Relaxed structures from a DFT study of an adlayer of CH3O on Co/Si-terminated CoSi(100)

They can include metastable forms and reference structures, such as a clean host or a free molecule. Learned potentials proposed many of the starting structures, and made any amorphous part.

A slab (C9Co48H27O9Si48), relaxed in rev-vdW-DF2 with the first 48 atoms held:
141
Lattice="12.4992 0 0 -3.1248 9.3744 0 0 0 25" pbc="T T F"
Co 0 2.219 6
Co 6.25 2.219 6
Co 3.125 5.344 6
Co 9.374 5.344 6
Co 0 8.469 6
Co 6.25 8.469 6
Si 0.983 0 6.055
Si 7.232 0 6.055
Si 4.107 3.125 6.055
Si 10.357 3.125 6.055
Si 0.983 6.25 6.055
Si 7.232 6.25 6.055
Si 4.687 0.58 6.874
Si 10.937 0.58 6.874
Co 2.468 1.562 6.929
Co 8.718 1.562 6.929
Si 1.562 3.704 6.874
Si 7.812 3.704 6.874
Co -0.657 4.687 6.929
Co 5.593 4.687 6.929
Si -1.562 6.829 6.874
Si 4.687 6.829 6.874
Co 2.468 7.812 6.929
Co 8.718 7.812 6.929
Co 4.687 2.468 8.21
Co 10.937 2.468 8.21
Co 1.562 5.593 8.21
Co 7.812 5.593 8.21
Co -1.562 8.718 8.21
Co 4.687 8.718 8.21
Si 0.58 1.562 8.264
Si 6.829 1.562 8.264
Si 3.704 4.687 8.264
Si 9.954 4.687 8.264
Si 0.58 7.812 8.264
Si 6.829 7.812 8.264
Co 5.344 0 9.139
Co 11.594 0 9.139
Si 3.125 0.983 9.084
Si 9.374 0.983 9.084
Co 2.219 3.125 9.139
Co 8.469 3.125 9.139
Si 0 4.107 9.084
Si 6.25 4.107 9.084
Co -0.906 6.25 9.139
Co 5.344 6.25 9.139
Si 3.125 7.232 9.084
Si 9.374 7.232 9.084
Co 0.014 2.225 10.421
Co 6.262 2.214 10.429
Co 3.135 5.335 10.41
Co 9.363 5.34 10.423
Co 0.023 8.475 10.399
Co 6.272 8.49 10.41
Si 0.983 0.001 10.464
Si 7.241 0.015 10.484
Si 4.115 3.099 10.525
Si 10.359 3.104 10.519
Si 0.982 6.221 10.478
Si 7.219 6.223 10.503
Si 4.717 0.551 11.319
Si 10.955 0.595 11.332
Co 2.511 1.524 11.312
Co 8.783 1.542 11.336
Si 1.563 3.664 11.335
Co -0.647 4.649 11.325
Co 5.589 4.653 11.313
Si -1.556 6.803 11.275
Si 4.707 6.809 11.282
Co 2.483 7.749 11.315
Co 8.71 7.768 11.337
Si 7.75 3.654 11.397
Co -1.552 8.714 12.519
Co 4.71 8.728 12.544
Co 1.571 5.567 12.573
Co 7.82 5.582 12.631
Co 4.678 2.383 12.682
Co 11.062 2.547 12.703
Si 9.947 4.671 12.71
Si 0.557 7.814 12.706
Si 6.808 7.884 12.742
Si 0.634 1.514 12.762
Si 6.913 1.494 12.798
Si 3.723 4.681 12.751
Co 2.294 2.967 13.406
Co -0.939 6.269 13.407
Co 5.355 6.251 13.377
Co 2.239 9.276 13.379
Co 8.5 9.349 13.396
Co 8.537 3.027 13.453
Si 3.252 7.114 13.501
Si 9.458 7.128 13.523
Si 3.173 0.768 13.696
Si 9.568 0.986 13.76
Si 0.125 4.109 13.78
Si 6.689 4.521 14.335
O 5.461 3.287 14.444
O 8.932 7.981 14.934
O 1.277 3.502 15.008
O -0.684 5.111 15.01
O 2.725 7.795 15.003
O 7.931 3.81 15.305
O 2.993 0.536 15.376
O 9.364 0.82 15.442
O 5.952 5.709 15.376
H 0.855 6.961 15.456
H 5.503 1.576 15.633
H -1.001 8.02 15.595
C 5.13 2.614 15.667
H 5.452 8.281 15.687
H 0.163 1.929 15.838
H 4.037 2.582 15.76
H 10.603 3.618 15.804
H 9.897 5.255 15.806
H 7.407 0.224 15.893
C 10.826 4.686 15.95
C 1.803 7.234 15.942
H 4.09 4.982 16.01
H 1.129 0.011 16.138
C 0.893 2.705 16.135
H 7.537 6.979 16.125
C -0.965 9.01 16.083
C 5.332 9.306 16.073
C 8.378 7.681 16.215
C 4.926 5.605 16.367
H 2.229 6.323 16.393
H 1.792 2.225 16.54
H 5.554 3.136 16.53
H 4.551 6.617 16.568
C 7.998 3.343 16.658
H 1.622 7.989 16.721
H 8.027 8.625 16.654
H 7.504 2.371 16.776
H 9.051 3.218 16.936
H 0.444 3.362 16.895
H 9.164 7.248 16.858
H -1.283 4.858 16.968
H -0.563 8.901 17.105
H 5.534 9.316 17.158
H 7.533 4.09 17.323
H 5.333 5.18 17.3

A slab (C10Co48H30O10Si48), relaxed in rev-vdW-DF2 with the first 48 atoms held:
146
Lattice="12.4992 0 0 -3.1248 9.3744 0 0 0 25" pbc="T T F"
Co 0 2.219 6
Co 6.25 2.219 6
Co 3.125 5.344 6
Co 9.374 5.344 6
Co 0 8.469 6
Co 6.25 8.469 6
Si 0.983 0 6.055
Si 7.232 0 6.055
Si 4.107 3.125 6.055
Si 10.357 3.125 6.055
Si 0.983 6.25 6.055
Si 7.232 6.25 6.055
Si 4.687 0.58 6.874
Si 10.937 0.58 6.874
Co 2.468 1.562 6.929
Co 8.718 1.562 6.929
Si 1.562 3.704 6.874
Si 7.812 3.704 6.874
Co -0.657 4.687 6.929
Co 5.593 4.687 6.929
Si -1.562 6.829 6.874
Si 4.687 6.829 6.874
Co 2.468 7.812 6.929
Co 8.718 7.812 6.929
Co 4.687 2.468 8.21
Co 10.937 2.468 8.21
Co 1.562 5.593 8.21
Co 7.812 5.593 8.21
Co -1.562 8.718 8.21
Co 4.687 8.718 8.21
Si 0.58 1.562 8.264
Si 6.829 1.562 8.264
Si 3.704 4.687 8.264
Si 9.954 4.687 8.264
Si 0.58 7.812 8.264
Si 6.829 7.812 8.264
Co 5.344 0 9.139
Co 11.594 0 9.139
Si 3.125 0.983 9.084
Si 9.374 0.983 9.084
Co 2.219 3.125 9.139
Co 8.469 3.125 9.139
Si 0 4.107 9.084
Si 6.25 4.107 9.084
Co -0.906 6.25 9.139
Co 5.344 6.25 9.139
Si 3.125 7.232 9.084
Si 9.374 7.232 9.084
Co 0.015 2.224 10.403
Co 6.252 2.223 10.42
Co 3.119 5.345 10.428
Co 9.382 5.344 10.419
Co 0.026 8.475 10.409
Co 6.269 8.47 10.403
Si 0.988 0.005 10.466
Si 4.103 3.119 10.524
Si 10.353 3.126 10.492
Si 0.979 6.219 10.538
Si 7.23 6.22 10.498
Si 4.109 9.371 10.476
Si 10.95 0.542 11.287
Si 4.719 0.564 11.304
Co 2.5 1.534 11.344
Co 8.74 1.528 11.295
Si 1.512 3.728 11.333
Co -0.631 4.662 11.307
Co 5.61 4.664 11.309
Si -1.544 6.79 11.306
Si 4.71 6.811 11.302
Co 2.487 7.743 11.345
Co 8.73 7.756 11.329
Si 7.779 3.671 11.364
Co 10.95 2.385 12.546
Co -1.549 8.722 12.514
Co 4.729 8.748 12.546
Co 7.875 5.591 12.619
Si 0.599 1.566 12.734
Co 4.668 2.431 12.667
Si 0.561 7.854 12.733
Si 6.831 7.878 12.742
Si 6.885 1.517 12.752
Si 10.046 4.623 12.786
Si 3.783 4.706 12.751
Co 1.645 5.636 12.751
Co 2.202 3.168 13.329
Co 8.541 2.991 13.389
Co -0.892 6.239 13.439
Co 5.386 6.267 13.408
Co 2.228 9.323 13.376
Co 8.525 9.336 13.379
Si 9.493 7.111 13.53
Si 3.192 0.882 13.587
Si 3.296 7.168 13.584
Si 9.542 0.911 13.736
Si 6.747 4.483 14.274
O 5.489 3.292 14.445
Si 0.895 4.796 14.794
O 9.037 8.041 14.948
O 2.824 8.093 14.974
O 2.701 1.093 15.191
O -0.171 3.571 15.249
O 7.884 3.564 15.247
O 6.165 5.701 15.337
O -0.149 6.102 15.347
O 9.412 0.839 15.423
H -0.323 1.538 15.54
H 5.359 1.544 15.546
H 7.348 0.622 15.647
H 9.363 4.99 15.605
C 5.239 2.629 15.698
H 7.128 7.722 15.735
H -0.357 8.459 15.736
O 2.141 4.752 15.945
H 4.202 2.829 15.997
C 2.418 0.054 16.118
C -0.009 2.445 16.087
C 8.883 4.126 16.093
C 8.165 7.844 16.069
C 8.28 0.586 16.23
H 9.645 3.354 16.272
H 4.401 5.206 16.337
H 1.45 7.347 16.347
C 2.393 7.903 16.315
H -1.791 9.358 16.292
H 1.034 2.313 16.408
H 5.953 2.967 16.46
C 5.391 5.642 16.534
H -1.773 6.722 16.456
C -0.896 6.071 16.568
H 8.475 6.949 16.631
H 8.241 8.736 16.707
H 5.238 8.957 16.687
H -1.216 5.046 16.804
H 2.255 8.896 16.77
H 5.268 6.675 16.898
H 3.166 7.356 16.876
H 8.232 1.337 17.038
H -0.662 2.55 16.975
H 8.428 4.446 17.047
H 2.928 0.278 17.072
C 2.001 4.578 17.349
H 5.917 5.058 17.308
H -0.27 6.455 17.392
H 2.674 3.77 17.685
H 0.976 4.315 17.651
H 2.287 5.507 17.875

A slab (C10Co48H30O10Si48), relaxed in rev-vdW-DF2 with the first 48 atoms held:
146
Lattice="12.4992 0 0 -3.1248 9.3744 0 0 0 25" pbc="T T F"
Co 0 2.219 6
Co 6.25 2.219 6
Co 3.125 5.344 6
Co 9.374 5.344 6
Co 0 8.469 6
Co 6.25 8.469 6
Si 0.983 0 6.055
Si 7.232 0 6.055
Si 4.107 3.125 6.055
Si 10.357 3.125 6.055
Si 0.983 6.25 6.055
Si 7.232 6.25 6.055
Si 4.687 0.58 6.874
Si 10.937 0.58 6.874
Co 2.468 1.562 6.929
Co 8.718 1.562 6.929
Si 1.562 3.704 6.874
Si 7.812 3.704 6.874
Co -0.657 4.687 6.929
Co 5.593 4.687 6.929
Si -1.562 6.829 6.874
Si 4.687 6.829 6.874
Co 2.468 7.812 6.929
Co 8.718 7.812 6.929
Co 4.687 2.468 8.21
Co 10.937 2.468 8.21
Co 1.562 5.593 8.21
Co 7.812 5.593 8.21
Co -1.562 8.718 8.21
Co 4.687 8.718 8.21
Si 0.58 1.562 8.264
Si 6.829 1.562 8.264
Si 3.704 4.687 8.264
Si 9.954 4.687 8.264
Si 0.58 7.812 8.264
Si 6.829 7.812 8.264
Co 5.344 0 9.139
Co 11.594 0 9.139
Si 3.125 0.983 9.084
Si 9.374 0.983 9.084
Co 2.219 3.125 9.139
Co 8.469 3.125 9.139
Si 0 4.107 9.084
Si 6.25 4.107 9.084
Co -0.906 6.25 9.139
Co 5.344 6.25 9.139
Si 3.125 7.232 9.084
Si 9.374 7.232 9.084
Co 0.008 2.217 10.423
Co 6.257 2.217 10.423
Co 3.122 5.335 10.422
Co 9.372 5.335 10.422
Co 0.024 8.478 10.406
Co 6.273 8.478 10.406
Si 0.99 0.004 10.471
Si 7.24 0.004 10.471
Si 4.108 3.109 10.525
Si 10.358 3.109 10.525
Si 0.976 6.222 10.491
Si 7.226 6.222 10.491
Si 4.714 0.557 11.307
Si 10.964 0.557 11.307
Co 2.52 1.537 11.333
Co 8.769 1.537 11.332
Co -0.647 4.651 11.313
Co 5.603 4.651 11.313
Si -1.545 6.793 11.293
Si 4.704 6.794 11.293
Co 2.482 7.754 11.317
Co 8.731 7.753 11.317
Si 1.516 3.682 11.36
Si 7.766 3.681 11.36
Co -1.54 8.719 12.528
Co 4.71 8.72 12.529
Co 1.59 5.609 12.622
Co 7.84 5.608 12.622
Si 0.635 1.51 12.739
Si 6.884 1.509 12.737
Co 4.677 2.391 12.682
Co 10.928 2.39 12.681
Si 3.742 4.666 12.74
Si 9.992 4.665 12.741
Si 0.563 7.842 12.735
Si 6.812 7.842 12.736
Co 2.262 3.019 13.386
Co 8.511 3.017 13.386
Co -0.912 6.24 13.406
Co 5.338 6.24 13.406
Co 2.242 9.307 13.371
Co 8.493 9.307 13.37
Si 3.237 7.115 13.521
Si 9.487 7.115 13.521
Si 3.192 0.836 13.698
Si 9.443 0.836 13.698
Si 0.453 4.523 14.311
Si 6.703 4.521 14.31
O -0.74 3.285 14.573
O 5.508 3.282 14.566
O 2.804 8.054 14.931
O 9.054 8.053 14.931
O 1.674 3.668 15.227
O 7.92 3.662 15.227
O 2.946 0.801 15.38
O 9.204 0.799 15.381
H 0.034 1.531 15.408
H 6.261 1.521 15.404
O -0.099 5.734 15.417
O 6.149 5.729 15.416
H 3.237 5.007 15.567
H 9.477 5.007 15.572
C -0.611 2.379 15.688
C 5.628 2.378 15.685
H -1.047 8.302 15.674
H 5.186 8.313 15.678
H 4.626 2.008 15.927
H 10.89 1.996 15.928
H 1.147 7.367 15.986
H 7.382 7.38 15.972
C 2.617 4.267 16.102
C 8.865 4.257 16.103
C 2.116 7.845 16.161
C 8.357 7.843 16.155
C -0.899 9.265 16.187
C 5.348 9.274 16.19
H 1.235 0.3 16.443
H 7.488 0.323 16.448
H 6.087 2.878 16.548
H 3.26 3.468 16.494
H 9.514 3.458 16.482
H -0.161 2.882 16.555
H 1.973 8.827 16.634
H 8.226 8.823 16.637
C -0.664 5.633 16.722
C 5.59 5.632 16.724
H 2.731 7.211 16.823
H 8.96 7.194 16.814
H -1.187 4.681 16.878
H 5.072 4.679 16.888
H 8.345 4.741 16.947
H 2.096 4.763 16.938
H -1.375 6.46 16.866
H 4.876 6.457 16.866
H -0.338 9.102 17.124
H 5.908 9.104 17.127
H 0.136 5.726 17.478
H 6.393 5.734 17.476

A slab (C10Co48H30O10Si48), relaxed in rev-vdW-DF2 with the first 48 atoms held:
146
Lattice="12.4992 0 0 -3.1248 9.3744 0 0 0 25" pbc="T T F"
Co 0 2.219 6
Co 6.25 2.219 6
Co 3.125 5.344 6
Co 9.374 5.344 6
Co 0 8.469 6
Co 6.25 8.469 6
Si 0.983 0 6.055
Si 7.232 0 6.055
Si 4.107 3.125 6.055
Si 10.357 3.125 6.055
Si 0.983 6.25 6.055
Si 7.232 6.25 6.055
Si 4.687 0.58 6.874
Si 10.937 0.58 6.874
Co 2.468 1.562 6.929
Co 8.718 1.562 6.929
Si 1.562 3.704 6.874
Si 7.812 3.704 6.874
Co -0.657 4.687 6.929
Co 5.593 4.687 6.929
Si -1.562 6.829 6.874
Si 4.687 6.829 6.874
Co 2.468 7.812 6.929
Co 8.718 7.812 6.929
Co 4.687 2.468 8.21
Co 10.937 2.468 8.21
Co 1.562 5.593 8.21
Co 7.812 5.593 8.21
Co -1.562 8.718 8.21
Co 4.687 8.718 8.21
Si 0.58 1.562 8.264
Si 6.829 1.562 8.264
Si 3.704 4.687 8.264
Si 9.954 4.687 8.264
Si 0.58 7.812 8.264
Si 6.829 7.812 8.264
Co 5.344 0 9.139
Co 11.594 0 9.139
Si 3.125 0.983 9.084
Si 9.374 0.983 9.084
Co 2.219 3.125 9.139
Co 8.469 3.125 9.139
Si 0 4.107 9.084
Si 6.25 4.107 9.084
Co -0.906 6.25 9.139
Co 5.344 6.25 9.139
Si 3.125 7.232 9.084
Si 9.374 7.232 9.084
Co 0.023 2.222 10.401
Co 6.242 2.225 10.419
Co 3.113 5.34 10.441
Co 9.387 5.339 10.419
Co 0.027 8.469 10.41
Co 6.262 8.464 10.399
Si 4.1 3.121 10.529
Si 10.358 3.123 10.483
Si 0.983 6.219 10.536
Si 7.229 6.216 10.493
Si -2.13 9.37 10.464
Si 4.105 9.371 10.476
Si 10.94 0.53 11.282
Si 4.704 0.574 11.305
Co 2.503 1.544 11.327
Co 8.731 1.528 11.287
Co -0.611 4.649 11.309
Co 5.608 4.663 11.318
Si -1.533 6.776 11.315
Si 4.698 6.811 11.307
Co 8.738 7.745 11.318
Co 2.492 7.76 11.332
Si 1.52 3.725 11.376
Si 7.778 3.668 11.36
Co 10.944 2.376 12.528
Co -1.543 8.711 12.524
Co 4.738 8.76 12.549
Co 7.877 5.586 12.605
Si 0.592 1.51 12.695
Si 6.878 1.538 12.745
Co 4.631 2.43 12.696
Si 0.564 7.855 12.744
Si 6.828 7.864 12.727
Si 10.043 4.61 12.759
Si 3.764 4.662 12.75
Co 1.701 5.698 12.777
Co 8.547 2.987 13.392
Co 2.113 3.057 13.413
Co 5.377 6.271 13.407
Co 2.244 9.337 13.357
Co 8.514 9.306 13.364
Co -0.909 6.231 13.452
Si 9.482 7.097 13.532
Si 3.165 0.856 13.65
Si 3.304 7.209 13.607
Si 9.545 0.909 13.733
Si 6.753 4.503 14.263
O 5.48 3.334 14.479
Si 1.17 5.044 14.824
O 9.013 8.029 14.943
O 2.857 8.213 14.985
O 1.004 3.355 15.069
O 7.895 3.593 15.243
O 2.857 0.895 15.32
H 11.444 3.087 15.286
O 6.197 5.745 15.319
O 9.51 0.883 15.431
H -0.068 1.623 15.429
O -0.344 5.645 15.369
H 5.841 1.583 15.54
H 9.441 4.943 15.617
H -1.03 8.356 15.627
C 5.387 2.574 15.7
C -0.107 2.69 15.679
H 7.147 7.73 15.825
H 4.325 2.447 15.939
H 4.663 9.152 15.852
C 8.858 4.155 16.125
O 2.214 5.364 16.1
H 1.141 7.721 16.06
C 8.199 7.851 16.103
C -0.949 9.332 16.13
C 2.128 8.174 16.207
C 8.479 0.492 16.322
H 4.498 5.08 16.319
H 1.155 0.304 16.356
H 9.536 3.348 16.439
H 5.917 3.083 16.516
C 5.395 5.682 16.496
H 1.996 9.212 16.547
H -1.71 6.508 16.644
H 7.906 1.375 16.656
C -0.808 5.884 16.698
H 5.084 6.709 16.748
H 8.532 6.963 16.663
H 8.313 8.75 16.728
H -0.052 2.822 16.774
H 8.354 4.584 17.01
H 2.688 7.596 16.957
H 2.599 3.559 17.088
H -0.4 9.218 17.081
H 8.941 0.021 17.208
H -1.053 4.933 17.2
C 2.256 4.588 17.292
H 5.979 5.264 17.335
H -0.043 6.415 17.286
H 1.274 4.53 17.793
H 2.961 5.069 17.989

A slab (C10Co48H30O10Si48), relaxed in rev-vdW-DF2 with the first 48 atoms held:
146
Lattice="12.4992 0 0 -3.1248 9.3744 0 0 0 25" pbc="T T F"
Co 0 2.219 6
Co 6.25 2.219 6
Co 3.125 5.344 6
Co 9.374 5.344 6
Co 0 8.469 6
Co 6.25 8.469 6
Si 0.983 0 6.055
Si 7.232 0 6.055
Si 4.107 3.125 6.055
Si 10.357 3.125 6.055
Si 0.983 6.25 6.055
Si 7.232 6.25 6.055
Si 4.687 0.58 6.874
Si 10.937 0.58 6.874
Co 2.468 1.562 6.929
Co 8.718 1.562 6.929
Si 1.562 3.704 6.874
Si 7.812 3.704 6.874
Co -0.657 4.687 6.929
Co 5.593 4.687 6.929
Si -1.562 6.829 6.874
Si 4.687 6.829 6.874
Co 2.468 7.812 6.929
Co 8.718 7.812 6.929
Co 4.687 2.468 8.21
Co 10.937 2.468 8.21
Co 1.562 5.593 8.21
Co 7.812 5.593 8.21
Co -1.562 8.718 8.21
Co 4.687 8.718 8.21
Si 0.58 1.562 8.264
Si 6.829 1.562 8.264
Si 3.704 4.687 8.264
Si 9.954 4.687 8.264
Si 0.58 7.812 8.264
Si 6.829 7.812 8.264
Co 5.344 0 9.139
Co 11.594 0 9.139
Si 3.125 0.983 9.084
Si 9.374 0.983 9.084
Co 2.219 3.125 9.139
Co 8.469 3.125 9.139
Si 0 4.107 9.084
Si 6.25 4.107 9.084
Co -0.906 6.25 9.139
Co 5.344 6.25 9.139
Si 3.125 7.232 9.084
Si 9.374 7.232 9.084
Co 0.011 2.217 10.426
Co 6.26 2.216 10.426
Co 3.121 5.337 10.418
Co 9.371 5.337 10.418
Co 0.025 8.482 10.406
Co 6.274 8.482 10.406
Si 0.991 0.007 10.472
Si 7.24 0.007 10.472
Si 4.109 3.109 10.522
Si 10.358 3.109 10.522
Si 0.975 6.22 10.491
Si 7.225 6.219 10.491
Si 4.72 0.557 11.313
Si 10.969 0.557 11.312
Co 2.522 1.54 11.337
Co 8.771 1.54 11.337
Co -0.651 4.652 11.305
Co 5.598 4.652 11.305
Si -1.544 6.798 11.284
Si 4.705 6.798 11.284
Co 2.479 7.751 11.32
Co 8.728 7.751 11.32
Si 1.514 3.674 11.374
Si 7.764 3.673 11.374
Co -1.544 8.72 12.527
Co 4.705 8.721 12.528
Co 1.588 5.598 12.62
Co 7.838 5.597 12.62
Co 4.69 2.394 12.677
Co 10.94 2.394 12.677
Si 3.74 4.673 12.737
Si 9.99 4.672 12.736
Si 0.561 7.849 12.728
Si 6.811 7.85 12.727
Si 0.646 1.503 12.756
Si 6.895 1.502 12.758
Co 2.275 3.022 13.411
Co 8.525 3.021 13.41
Co -0.897 6.243 13.39
Co 5.353 6.244 13.389
Co 2.241 9.304 13.385
Co 8.492 9.304 13.383
Si 3.243 7.106 13.509
Si 9.492 7.107 13.509
Si 3.183 0.84 13.693
Si 9.433 0.84 13.691
Si 0.481 4.529 14.324
Si 6.735 4.529 14.325
O -0.746 3.299 14.498
O 5.504 3.304 14.494
O 2.776 7.991 14.936
O 9.026 7.993 14.937
O 8.014 3.842 15.271
O 1.763 3.851 15.273
O 2.902 0.786 15.375
O 9.164 0.782 15.376
O -0.248 5.712 15.376
O 6.012 5.714 15.375
H -0.042 1.636 15.549
H 6.153 1.624 15.55
H -1.048 8.264 15.609
H 5.178 8.277 15.609
C -0.752 2.472 15.673
C 5.475 2.486 15.673
H 4.457 2.108 15.81
H 10.742 2.06 15.804
H 0.988 7.399 15.835
H 7.221 7.436 15.823
H 4.158 4.988 15.982
H 10.397 4.971 15.966
C 2.006 7.697 16.101
C 8.246 7.703 16.096
C -0.949 9.222 16.142
C 5.29 9.234 16.139
H 7.401 0.247 16.34
H 1.158 0.216 16.354
C -1.257 5.549 16.368
C 5.012 5.558 16.377
H -0.477 3.058 16.559
H 5.774 3.066 16.555
C 8.234 3.529 16.648
H 8.696 6.861 16.648
C 1.979 3.551 16.654
H -1.612 6.548 16.659
H 4.668 6.559 16.673
H 2.48 6.875 16.664
H 1.987 8.605 16.724
H 8.249 8.603 16.732
H 9.315 3.533 16.842
H 1.618 2.546 16.91
H 7.849 2.533 16.904
H 3.057 3.586 16.858
H -0.425 9.063 17.101
H 5.802 9.07 17.104
H 1.473 4.306 17.278
H 7.754 4.295 17.28
H -0.851 5.046 17.263
H 5.422 5.051 17.268

A slab (C12Co48H36O12Si48), relaxed in rev-vdW-DF2 with the first 48 atoms held:
156
Lattice="12.4992 0 0 -3.1248 9.3744 0 0 0 25" pbc="T T F"
Co 0 2.219 6
Co 6.25 2.219 6
Co 3.125 5.344 6
Co 9.374 5.344 6
Co 0 8.469 6
Co 6.25 8.469 6
Si 0.983 0 6.055
Si 7.232 0 6.055
Si 4.107 3.125 6.055
Si 10.357 3.125 6.055
Si 0.983 6.25 6.055
Si 7.232 6.25 6.055
Si 4.687 0.58 6.874
Si 10.937 0.58 6.874
Co 2.468 1.562 6.929
Co 8.718 1.562 6.929
Si 1.562 3.704 6.874
Si 7.812 3.704 6.874
Co -0.657 4.687 6.929
Co 5.593 4.687 6.929
Si -1.562 6.829 6.874
Si 4.687 6.829 6.874
Co 2.468 7.812 6.929
Co 8.718 7.812 6.929
Co 4.687 2.468 8.21
Co 10.937 2.468 8.21
Co 1.562 5.593 8.21
Co 7.812 5.593 8.21
Co -1.562 8.718 8.21
Co 4.687 8.718 8.21
Si 0.58 1.562 8.264
Si 6.829 1.562 8.264
Si 3.704 4.687 8.264
Si 9.954 4.687 8.264
Si 0.58 7.812 8.264
Si 6.829 7.812 8.264
Co 5.344 0 9.139
Co 11.594 0 9.139
Si 3.125 0.983 9.084
Si 9.374 0.983 9.084
Co 2.219 3.125 9.139
Co 8.469 3.125 9.139
Si 0 4.107 9.084
Si 6.25 4.107 9.084
Co -0.906 6.25 9.139
Co 5.344 6.25 9.139
Si 3.125 7.232 9.084
Si 9.374 7.232 9.084
Co -0.01 2.234 10.415
Co 6.265 2.22 10.417
Co 3.118 5.341 10.427
Co 9.386 5.335 10.411
Co 0.012 8.48 10.394
Co 6.263 8.453 10.408
Si 0.975 0.018 10.454
Si 4.107 3.122 10.499
Si 10.349 3.128 10.491
Si 0.984 6.209 10.531
Si 7.235 6.209 10.499
Si 4.121 9.366 10.508
Si 4.722 0.575 11.277
Co 8.748 1.54 11.307
Co 2.489 1.553 11.332
Co -0.627 4.662 11.324
Co 5.606 4.654 11.293
Si -1.545 6.817 11.257
Si 4.704 6.804 11.299
Co 8.756 7.745 11.326
Co 2.489 7.755 11.332
Si 10.882 0.513 11.371
Si 7.789 3.638 11.393
Si 1.522 3.725 11.373
Co -1.56 8.762 12.515
Co 4.7 2.429 12.614
Co 10.915 2.421 12.555
Co 7.866 5.512 12.611
Si 0.56 7.873 12.644
Co 4.713 8.685 12.613
Si 6.933 1.54 12.741
Si 0.56 1.587 12.658
Si 3.753 4.654 12.716
Si 6.869 7.747 12.704
Si 10.063 4.642 12.826
Co 1.644 5.652 12.765
Co -0.833 6.245 13.328
Co 2.187 3.157 13.432
Co 5.318 6.195 13.408
Co 8.548 9.241 13.393
Co 2.16 9.357 13.378
Si 3.176 0.902 13.525
Si 9.537 7.03 13.477
Co 8.633 3.054 13.575
Si 3.232 7.165 13.574
Si 6.684 4.496 14.308
O 5.55 3.172 14.499
O 8.537 0.024 14.708
Si 9.506 1.427 14.837
O 2.427 1.677 14.916
Si 0.893 5.168 14.881
O 2.515 8.049 14.936
O 11.018 0.603 15.036
O 9.341 7.564 15.068
H 5.122 1.361 15.346
O -0.355 6.361 15.256
O 7.926 4.054 15.397
O 5.845 5.597 15.364
H 6.723 7.945 15.422
O 0.002 3.879 15.495
H 4.996 7.581 15.528
H 0.278 8.328 15.482
H 0.016 1.919 15.639
H 6.801 1.893 15.597
C 5.756 2.231 15.56
C 5.74 8.364 15.644
H 0.346 0.173 15.857
C 12.087 0.958 15.936
H 10.504 4.29 15.863
H 4.097 4.59 15.894
C -0.269 7.546 16.029
O 1.993 5.464 16.131
H 7.864 6.508 16.079
C 8.839 6.975 16.25
H -1.285 7.906 16.228
C 2.7 1.786 16.306
C 4.875 5.225 16.337
C 2.795 8.435 16.275
H 3.601 9.177 16.316
O 9.305 1.883 16.435
C -1.063 4.095 16.416
H 3.293 2.687 16.516
H 5.468 2.673 16.526
H 9.55 6.22 16.62
H 3.244 0.899 16.669
H 4.395 6.138 16.713
H 5.719 8.739 16.675
H 1.885 8.885 16.702
H 1.745 1.866 16.848
C 7.906 4.074 16.828
H 3.051 7.55 16.874
H 11.697 0.999 16.963
H 11.307 3.183 17.012
H 0.251 7.332 16.976
H 8.73 7.765 17.014
H -0.874 4.938 17.102
H 7.417 3.187 17.249
H 8.934 4.116 17.201
H 5.356 4.71 17.185
H 7.37 4.971 17.163
C 1.828 5.062 17.476
H 1.341 4.077 17.559
C 9.281 1.391 17.746
H 9.974 0.547 17.91
H 8.265 1.052 18.029
H 2.822 4.997 17.952
H 1.227 5.793 18.052
H 9.567 2.201 18.442
